Relaxed structures from a DFT study of B at the Σ11 (113)[1-10] symmetric tilt grain boundary in fcc Ir

They can include metastable forms and reference structures, such as a clean host or a free molecule. Learned potentials proposed many of the starting structures, and made any amorphous part.

A periodic cell (1 B and 154 Ir atoms), relaxed in r2SCAN with the first 21 atoms held:
155
Lattice="9.5158 -4.5086 0 0 9.0173 0 0 0 25.7641" pbc="T T T"
Ir 7.477 -2.276 0
Ir 0.68 2.233 0
Ir 3.399 2.233 0
Ir 6.117 2.233 0
Ir 8.836 2.233 0
Ir 2.039 6.741 0
Ir 4.758 6.741 0
Ir 2.039 0.203 1.291
Ir 4.758 0.203 1.291
Ir 7.477 0.203 1.291
Ir 0.68 4.712 1.291
Ir 3.399 4.712 1.291
Ir 6.117 4.712 1.291
Ir 8.836 4.712 1.291
Ir 2.039 0.203 24.473
Ir 4.758 0.203 24.473
Ir 7.477 0.203 24.473
Ir 0.68 4.712 24.473
Ir 3.399 4.712 24.473
Ir 6.117 4.712 24.473
Ir 8.836 4.712 24.473
Ir 6.121 -1.838 2.339
Ir 8.84 -1.838 2.335
Ir 2.042 2.671 2.339
Ir 4.76 2.671 2.339
Ir 7.477 2.67 2.335
Ir 0.68 7.179 2.339
Ir 3.401 7.178 2.339
Ir 0.678 0.624 3.548
Ir 3.397 0.62 3.548
Ir 6.117 0.623 3.549
Ir 8.835 0.626 3.551
Ir 2.038 5.131 3.552
Ir 4.756 5.131 3.552
Ir 7.476 5.134 3.551
Ir 4.762 -1.438 4.684
Ir 7.48 -1.432 4.688
Ir 0.676 3.075 4.685
Ir 3.398 3.073 4.685
Ir 6.119 3.075 4.684
Ir 8.831 3.076 4.689
Ir 2.032 7.579 4.685
Ir 2.028 1.017 5.841
Ir 4.773 1.017 5.84
Ir 8.833 -3.48 5.855
Ir 7.483 1.028 5.855
Ir 0.679 5.537 5.855
Ir 3.4 5.533 5.854
Ir 6.121 5.537 5.854
Ir 3.397 -1.039 6.991
Ir 6.123 -1.024 7.004
Ir 8.836 -1.015 7.007
Ir 2.024 3.499 7.006
Ir 4.771 3.499 7.007
Ir 7.474 3.494 7.007
Ir 0.672 7.994 7.005
Ir 3.399 1.499 8.043
Ir 7.476 -3.071 8.186
Ir 0.658 1.448 8.172
Ir 6.141 1.447 8.171
Ir 8.838 1.438 8.186
Ir 2.04 5.936 8.175
Ir 4.758 5.935 8.176
Ir 1.956 -0.691 9.3
Ir 4.843 -0.691 9.3
Ir 7.491 -0.615 9.327
Ir 0.674 3.895 9.325
Ir 3.399 3.906 9.326
Ir 6.125 3.894 9.325
Ir 8.825 3.894 9.327
B 3.4 0.666 9.893
Ir 8.818 -2.677 10.549
Ir 7.491 1.831 10.549
Ir 3.397 6.313 10.546
Ir 6.124 -2.669 10.556
Ir 1.943 1.926 10.599
Ir 4.851 1.927 10.598
Ir 0.67 6.349 10.556
Ir 0.65 -0.211 11.621
Ir 6.145 -0.21 11.621
Ir 8.837 -0.203 11.605
Ir 2.035 4.326 11.616
Ir 4.76 4.327 11.617
Ir 7.475 4.306 11.606
Ir 3.397 -0.296 11.699
Ir 4.766 -2.239 12.906
Ir 7.478 -2.236 12.905
Ir 0.675 2.276 12.917
Ir 3.401 2.302 12.939
Ir 6.127 2.276 12.916
Ir 8.84 2.272 12.905
Ir 2.036 6.777 12.907
Ir 0.682 -0.197 14.197
Ir 3.401 -0.174 14.231
Ir 6.121 -0.197 14.197
Ir 8.839 -0.202 14.189
Ir 2.042 4.319 14.193
Ir 4.761 4.318 14.194
Ir 7.479 4.307 14.19
Ir 6.12 -2.665 15.247
Ir 8.832 -2.666 15.247
Ir 7.483 1.843 15.247
Ir 0.678 6.352 15.247
Ir 2.034 1.848 15.252
Ir 4.765 1.848 15.252
Ir 3.399 6.354 15.254
Ir 2.036 -0.616 16.46
Ir 4.764 -0.616 16.46
Ir 7.48 -0.614 16.458
Ir 0.681 3.896 16.457
Ir 3.4 3.894 16.461
Ir 6.12 3.896 16.457
Ir 8.835 3.895 16.459
Ir 7.477 -3.065 17.596
Ir 0.678 1.443 17.595
Ir 3.399 1.443 17.596
Ir 6.12 1.444 17.595
Ir 8.837 1.444 17.595
Ir 2.038 5.953 17.594
Ir 4.759 5.953 17.594
Ir 3.4 -1.021 18.763
Ir 6.12 -1.021 18.764
Ir 8.837 -1.02 18.762
Ir 2.04 3.488 18.762
Ir 4.759 3.488 18.762
Ir 7.478 3.489 18.763
Ir 0.679 7.996 18.765
Ir 8.837 -3.48 19.912
Ir 2.041 1.028 19.91
Ir 4.76 1.028 19.911
Ir 7.479 1.028 19.912
Ir 0.682 5.537 19.911
Ir 3.4 5.537 19.91
Ir 6.119 5.537 19.911
Ir 4.76 -1.436 21.079
Ir 7.48 -1.436 21.081
Ir 0.683 3.073 21.079
Ir 3.401 3.073 21.079
Ir 6.119 3.073 21.079
Ir 8.838 3.073 21.081
Ir 2.041 7.581 21.08
Ir 0.681 0.621 22.214
Ir 3.4 0.621 22.213
Ir 6.118 0.621 22.214
Ir 8.837 0.621 22.215
Ir 2.04 5.13 22.213
Ir 4.759 5.13 22.213
Ir 7.477 5.129 22.215
Ir 6.119 -1.838 23.427
Ir 8.838 -1.838 23.427
Ir 2.041 2.67 23.427
Ir 4.76 2.67 23.427
Ir 7.478 2.671 23.427
Ir 0.682 7.179 23.427
Ir 3.4 7.179 23.427

A periodic cell (1 B and 153 Ir atoms), relaxed in r2SCAN with the first 21 atoms held:
154
Lattice="9.5158 -4.5086 0 0 9.0173 0 0 0 25.7641" pbc="T T T"
Ir 7.477 -2.276 0
Ir 0.68 2.233 0
Ir 3.399 2.233 0
Ir 6.117 2.233 0
Ir 8.836 2.233 0
Ir 2.039 6.741 0
Ir 4.758 6.741 0
Ir 2.039 0.203 1.291
Ir 4.758 0.203 1.291
Ir 7.477 0.203 1.291
Ir 0.68 4.712 1.291
Ir 3.399 4.712 1.291
Ir 6.117 4.712 1.291
Ir 8.836 4.712 1.291
Ir 2.039 0.203 24.473
Ir 4.758 0.203 24.473
Ir 7.477 0.203 24.473
Ir 0.68 4.712 24.473
Ir 3.399 4.712 24.473
Ir 6.117 4.712 24.473
Ir 8.836 4.712 24.473
Ir 6.12 -1.84 2.342
Ir 2.043 2.67 2.339
Ir 4.758 2.67 2.339
Ir 0.681 7.178 2.342
Ir 3.4 7.178 2.344
Ir 8.845 -1.837 2.355
Ir 7.472 2.67 2.355
Ir 6.115 0.621 3.55
Ir 0.681 0.621 3.55
Ir 3.398 0.62 3.557
Ir 8.834 0.621 3.555
Ir 2.039 5.129 3.559
Ir 4.757 5.129 3.56
Ir 7.476 5.129 3.554
Ir 4.757 -1.437 4.693
Ir 7.476 -1.436 4.692
Ir 0.683 3.076 4.695
Ir 3.398 3.076 4.692
Ir 6.113 3.076 4.695
Ir 8.836 3.074 4.692
Ir 2.039 7.58 4.693
Ir 8.843 -3.49 5.867
Ir 2.044 1.034 5.858
Ir 4.756 1.035 5.858
Ir 7.472 1.019 5.867
Ir 0.683 5.537 5.865
Ir 3.4 5.539 5.893
Ir 6.118 5.536 5.867
Ir 3.397 -1.024 7.022
Ir 6.11 -1.021 7.007
Ir 8.839 -1.018 7.006
Ir 2.055 3.493 7.034
Ir 4.74 3.494 7.034
Ir 7.473 3.491 7.005
Ir 0.685 7.996 7.008
Ir 7.475 -3.063 8.176
Ir 8.841 1.445 8.175
Ir 0.694 1.462 8.166
Ir 3.4 1.454 8.161
Ir 6.105 1.462 8.166
Ir 2.06 5.923 8.193
Ir 4.74 5.923 8.194
Ir 2.03 -0.609 9.321
Ir 4.77 -0.609 9.321
Ir 7.478 -0.614 9.317
Ir 0.68 3.906 9.294
Ir 6.12 3.905 9.294
Ir 8.837 3.895 9.317
Ir 6.112 -2.67 10.499
Ir 8.843 -2.665 10.534
Ir 1.999 1.827 10.474
Ir 4.797 1.827 10.473
Ir 7.468 1.843 10.534
Ir 0.684 6.347 10.5
Ir 3.399 6.362 10.5
B 3.399 3.325 10.614
Ir 0.671 -0.217 11.599
Ir 3.398 -0.218 11.59
Ir 6.127 -0.216 11.598
Ir 8.833 -0.201 11.583
Ir 7.48 4.307 11.583
Ir 1.993 4.377 11.605
Ir 4.805 4.379 11.605
Ir 4.761 -2.223 12.875
Ir 7.477 -2.228 12.872
Ir 0.667 2.274 12.891
Ir 3.402 2.261 12.885
Ir 6.136 2.273 12.89
Ir 8.843 2.28 12.873
Ir 2.043 6.792 12.875
Ir 0.681 -0.203 14.172
Ir 3.401 -0.195 14.168
Ir 6.122 -0.203 14.173
Ir 8.839 -0.202 14.172
Ir 2.041 4.297 14.188
Ir 4.76 4.296 14.187
Ir 7.479 4.308 14.171
Ir 6.12 -2.671 15.225
Ir 8.835 -2.671 15.223
Ir 2.037 1.838 15.222
Ir 4.763 1.838 15.223
Ir 7.48 1.838 15.222
Ir 0.68 6.348 15.225
Ir 3.399 6.35 15.219
Ir 2.042 -0.62 16.438
Ir 4.76 -0.62 16.437
Ir 7.479 -0.62 16.439
Ir 0.68 3.889 16.442
Ir 3.401 3.891 16.442
Ir 6.121 3.888 16.441
Ir 8.838 3.889 16.439
Ir 7.478 -3.07 17.575
Ir 0.681 1.438 17.575
Ir 3.399 1.438 17.578
Ir 6.118 1.438 17.575
Ir 8.836 1.439 17.575
Ir 2.04 5.948 17.576
Ir 4.759 5.948 17.576
Ir 3.4 -1.025 18.748
Ir 6.118 -1.025 18.747
Ir 8.837 -1.025 18.748
Ir 2.041 3.483 18.747
Ir 4.759 3.484 18.746
Ir 7.478 3.484 18.749
Ir 0.682 7.992 18.747
Ir 8.837 -3.483 19.897
Ir 2.041 1.026 19.898
Ir 4.761 1.025 19.898
Ir 7.479 1.026 19.897
Ir 0.682 5.533 19.898
Ir 3.401 5.534 19.898
Ir 6.119 5.533 19.898
Ir 4.76 -1.439 21.068
Ir 7.478 -1.437 21.069
Ir 0.681 3.07 21.07
Ir 3.401 3.07 21.07
Ir 6.121 3.071 21.07
Ir 8.84 3.071 21.069
Ir 2.041 7.579 21.069
Ir 0.68 0.62 22.206
Ir 3.4 0.619 22.207
Ir 6.119 0.619 22.206
Ir 8.837 0.619 22.207
Ir 2.041 5.128 22.208
Ir 4.759 5.128 22.207
Ir 7.478 5.128 22.206
Ir 6.119 -1.838 23.42
Ir 8.838 -1.839 23.422
Ir 2.041 2.67 23.421
Ir 4.761 2.67 23.422
Ir 7.479 2.67 23.423
Ir 0.683 7.179 23.419
Ir 3.4 7.179 23.421

A slab (1 B and 154 Ir atoms), relaxed in r2SCAN with the first 21 atoms held:
155
Lattice="9.5158 -4.5086 0 0 9.0173 0 0 0 37.1" pbc="T T F"
Ir 2.036 0.199 17.839
Ir 4.755 0.199 17.839
Ir 7.474 0.199 17.839
Ir 0.677 4.708 17.839
Ir 3.396 4.707 17.839
Ir 6.114 4.707 17.839
Ir 8.833 4.707 17.839
Ir 7.474 -2.278 19.133
Ir 0.677 2.231 19.133
Ir 3.396 2.231 19.133
Ir 6.114 2.231 19.133
Ir 8.833 2.231 19.133
Ir 2.036 6.739 19.133
Ir 4.755 6.739 19.133
Ir 2.036 0.206 20.416
Ir 4.755 0.206 20.416
Ir 7.474 0.206 20.416
Ir 0.677 4.715 20.416
Ir 3.396 4.715 20.416
Ir 6.114 4.715 20.416
Ir 8.833 4.715 20.416
B 2.037 0.759 6.165
Ir 0.651 2.325 6.449
Ir 3.421 2.323 6.449
Ir 4.794 -2.238 6.474
Ir 7.484 -2.2 6.493
Ir 6.104 2.308 6.492
Ir 8.795 2.271 6.474
Ir 2.035 6.739 6.451
Ir 0.64 -0.222 7.34
Ir 3.429 -0.224 7.343
Ir 6.115 -0.184 7.393
Ir 8.819 -0.162 7.401
Ir 2.035 4.342 7.374
Ir 4.766 4.347 7.401
Ir 7.469 4.323 7.395
Ir 6.12 -2.691 8.672
Ir 8.836 -2.699 8.662
Ir 2.036 1.82 8.682
Ir 4.751 1.81 8.662
Ir 7.468 1.819 8.672
Ir 0.678 6.344 8.655
Ir 3.396 6.345 8.654
Ir 2.037 -0.626 9.812
Ir 4.762 -0.617 9.805
Ir 7.481 -0.622 9.794
Ir 0.68 3.888 9.783
Ir 3.394 3.888 9.783
Ir 6.108 3.886 9.796
Ir 8.829 3.892 9.803
Ir 7.474 -3.081 10.943
Ir 0.677 1.428 10.937
Ir 3.394 1.429 10.937
Ir 6.112 1.427 10.943
Ir 8.834 1.43 10.937
Ir 2.035 5.936 10.935
Ir 4.753 5.939 10.938
Ir 3.398 -1.026 12.098
Ir 6.121 -1.029 12.108
Ir 8.835 -1.026 12.098
Ir 2.036 3.482 12.098
Ir 4.753 3.482 12.098
Ir 7.466 3.48 12.108
Ir 0.674 7.99 12.098
Ir 8.835 -3.484 13.275
Ir 2.036 1.022 13.277
Ir 4.753 1.024 13.275
Ir 7.474 1.023 13.273
Ir 0.677 5.533 13.272
Ir 3.395 5.533 13.272
Ir 6.115 5.532 13.274
Ir 4.753 -1.44 14.423
Ir 7.472 -1.439 14.423
Ir 0.677 3.069 14.424
Ir 3.395 3.069 14.424
Ir 6.114 3.069 14.424
Ir 8.834 3.069 14.424
Ir 2.036 7.577 14.427
Ir 0.676 0.617 15.579
Ir 3.394 0.617 15.578
Ir 6.114 0.616 15.579
Ir 8.833 0.616 15.577
Ir 2.035 5.125 15.577
Ir 4.753 5.126 15.577
Ir 7.472 5.125 15.579
Ir 6.117 -1.841 16.787
Ir 8.834 -1.841 16.785
Ir 2.037 2.667 16.789
Ir 4.756 2.668 16.785
Ir 7.474 2.667 16.787
Ir 0.677 7.175 16.787
Ir 3.398 7.175 16.787
Ir 6.114 -1.836 21.468
Ir 8.833 -1.837 21.467
Ir 2.036 2.672 21.469
Ir 4.755 2.672 21.468
Ir 7.473 2.672 21.468
Ir 0.676 7.181 21.468
Ir 3.395 7.181 21.468
Ir 0.676 0.623 22.691
Ir 3.395 0.623 22.691
Ir 6.114 0.623 22.691
Ir 8.833 0.623 22.691
Ir 2.036 5.132 22.691
Ir 4.755 5.132 22.691
Ir 7.473 5.132 22.691
Ir 4.755 -1.433 23.815
Ir 7.474 -1.433 23.816
Ir 0.677 3.076 23.815
Ir 3.395 3.076 23.815
Ir 6.114 3.076 23.815
Ir 8.833 3.076 23.815
Ir 2.036 7.585 23.815
Ir 8.833 -3.48 25.004
Ir 2.036 1.028 25.004
Ir 4.755 1.028 25.004
Ir 7.474 1.028 25.004
Ir 0.677 5.537 25.004
Ir 3.396 5.537 25.004
Ir 6.114 5.537 25.004
Ir 3.394 -1.022 26.151
Ir 6.113 -1.022 26.151
Ir 8.832 -1.022 26.151
Ir 2.035 3.486 26.151
Ir 4.754 3.486 26.151
Ir 7.472 3.486 26.151
Ir 0.675 7.995 26.151
Ir 7.474 -3.069 27.312
Ir 0.677 1.439 27.312
Ir 3.396 1.439 27.312
Ir 6.115 1.439 27.312
Ir 8.833 1.439 27.312
Ir 2.036 5.948 27.312
Ir 4.755 5.948 27.312
Ir 2.036 -0.641 28.427
Ir 4.755 -0.641 28.427
Ir 7.474 -0.641 28.427
Ir 0.677 3.868 28.427
Ir 3.396 3.868 28.427
Ir 6.114 3.868 28.427
Ir 8.833 3.868 28.427
Ir 6.112 -2.631 29.716
Ir 8.831 -2.631 29.716
Ir 2.034 1.877 29.716
Ir 4.753 1.877 29.716
Ir 7.472 1.877 29.716
Ir 0.675 6.386 29.716
Ir 3.393 6.386 29.716
Ir 0.677 -0.147 30.603
Ir 3.395 -0.147 30.603
Ir 6.114 -0.147 30.603
Ir 8.833 -0.147 30.603
Ir 2.036 4.362 30.603
Ir 4.755 4.362 30.603
Ir 7.474 4.362 30.603

A slab (1 B and 154 Ir atoms), relaxed in r2SCAN with the first 21 atoms held:
155
Lattice="9.5158 -4.5086 0 0 9.0173 0 0 0 37.1" pbc="T T F"
Ir 2.036 0.199 17.839
Ir 4.755 0.199 17.839
Ir 7.474 0.199 17.839
Ir 0.677 4.708 17.839
Ir 3.396 4.707 17.839
Ir 6.114 4.707 17.839
Ir 8.833 4.707 17.839
Ir 7.474 -2.278 19.133
Ir 0.677 2.231 19.133
Ir 3.396 2.231 19.133
Ir 6.114 2.231 19.133
Ir 8.833 2.231 19.133
Ir 2.036 6.739 19.133
Ir 4.755 6.739 19.133
Ir 2.036 0.206 20.416
Ir 4.755 0.206 20.416
Ir 7.474 0.206 20.416
Ir 0.677 4.715 20.416
Ir 3.396 4.715 20.416
Ir 6.114 4.715 20.416
Ir 8.833 4.715 20.416
Ir 4.755 -2.203 6.492
Ir 7.474 -2.203 6.492
Ir 0.677 2.306 6.491
Ir 3.396 2.306 6.491
Ir 6.114 2.306 6.492
Ir 8.833 2.306 6.491
Ir 2.036 6.815 6.491
Ir 0.674 -0.181 7.388
Ir 3.393 -0.181 7.388
Ir 6.112 -0.181 7.388
Ir 8.831 -0.181 7.388
Ir 2.034 4.328 7.388
Ir 4.753 4.328 7.388
Ir 7.471 4.328 7.388
Ir 6.114 -2.697 8.665
Ir 8.833 -2.697 8.665
Ir 2.036 1.812 8.665
Ir 4.755 1.812 8.665
Ir 7.474 1.812 8.665
Ir 0.677 6.321 8.665
Ir 3.395 6.32 8.665
Ir 2.038 -0.617 9.791
Ir 4.756 -0.617 9.791
Ir 7.475 -0.617 9.791
Ir 0.678 3.892 9.791
Ir 3.397 3.892 9.791
Ir 6.116 3.892 9.791
Ir 8.835 3.892 9.791
Ir 7.473 -3.077 10.942
Ir 0.676 1.432 10.942
Ir 3.394 1.432 10.942
Ir 6.113 1.432 10.942
Ir 8.832 1.432 10.942
Ir 2.035 5.94 10.942
Ir 4.754 5.94 10.942
Ir 3.395 -1.027 12.097
Ir 6.114 -1.027 12.097
Ir 8.833 -1.027 12.097
Ir 2.035 3.481 12.097
Ir 4.754 3.481 12.097
Ir 7.473 3.481 12.097
Ir 0.676 7.99 12.097
Ir 8.833 -3.485 13.275
Ir 2.036 1.024 13.275
Ir 4.755 1.024 13.275
Ir 7.474 1.024 13.275
Ir 0.677 5.533 13.275
Ir 3.396 5.533 13.275
Ir 6.114 5.533 13.275
Ir 4.754 -1.438 14.425
Ir 7.473 -1.438 14.424
Ir 0.677 3.07 14.425
Ir 3.395 3.07 14.425
Ir 6.114 3.07 14.424
Ir 8.833 3.07 14.424
Ir 2.036 7.579 14.424
Ir 0.676 0.617 15.578
Ir 3.395 0.617 15.578
Ir 6.114 0.617 15.577
Ir 8.832 0.617 15.578
Ir 2.035 5.126 15.578
Ir 4.754 5.126 15.578
Ir 7.473 5.126 15.577
Ir 6.116 -1.841 16.787
Ir 8.834 -1.842 16.788
Ir 2.037 2.667 16.786
Ir 4.757 2.667 16.787
Ir 7.475 2.667 16.787
Ir 0.678 7.176 16.787
Ir 3.397 7.176 16.788
Ir 6.114 -1.837 21.469
Ir 8.832 -1.836 21.472
Ir 2.036 2.672 21.469
Ir 4.755 2.674 21.472
Ir 7.474 2.672 21.469
Ir 0.676 7.181 21.471
Ir 3.396 7.181 21.47
Ir 0.676 0.622 22.69
Ir 3.395 0.622 22.691
Ir 6.113 0.621 22.687
Ir 8.834 0.623 22.688
Ir 2.036 5.131 22.689
Ir 4.754 5.131 22.688
Ir 7.474 5.13 22.687
Ir 4.75 -1.433 23.822
Ir 7.474 -1.433 23.819
Ir 0.679 3.075 23.817
Ir 3.394 3.075 23.817
Ir 6.115 3.075 23.818
Ir 8.839 3.076 23.823
Ir 2.036 7.584 23.82
Ir 8.831 -3.479 25
Ir 2.037 1.03 25.006
Ir 4.758 1.03 25
Ir 7.477 1.029 25.003
Ir 0.679 5.537 25.004
Ir 3.393 5.538 25.004
Ir 6.111 5.537 25.004
Ir 6.122 -1.023 26.138
Ir 8.837 -1.02 26.149
Ir 7.464 3.485 26.137
Ir 3.392 -1.02 26.159
Ir 2.035 3.481 26.153
Ir 4.748 3.489 26.15
Ir 0.678 7.996 26.159
Ir 7.467 -3.073 27.303
Ir 0.675 1.43 27.321
Ir 3.397 1.429 27.321
Ir 6.121 1.435 27.304
Ir 8.833 1.441 27.309
Ir 2.036 5.946 27.312
Ir 4.754 5.948 27.309
Ir 4.747 -0.621 28.426
Ir 7.478 -0.642 28.427
Ir 0.681 3.861 28.445
Ir 3.392 3.861 28.445
Ir 6.112 3.867 28.427
Ir 8.842 3.888 28.426
Ir 2.036 -0.639 28.455
Ir 6.101 -2.633 29.703
Ir 8.783 -2.633 29.67
Ir 2.036 1.908 29.688
Ir 4.803 1.876 29.671
Ir 7.484 1.877 29.703
Ir 0.671 6.375 29.681
Ir 3.399 6.375 29.682
Ir 6.137 -0.151 30.616
Ir 8.831 -0.148 30.614
Ir 2.037 4.392 30.632
Ir 4.756 4.36 30.614
Ir 7.453 4.358 30.616
Ir 0.585 -0.222 30.706
Ir 3.49 -0.224 30.706
B 2.04 0.912 31.458
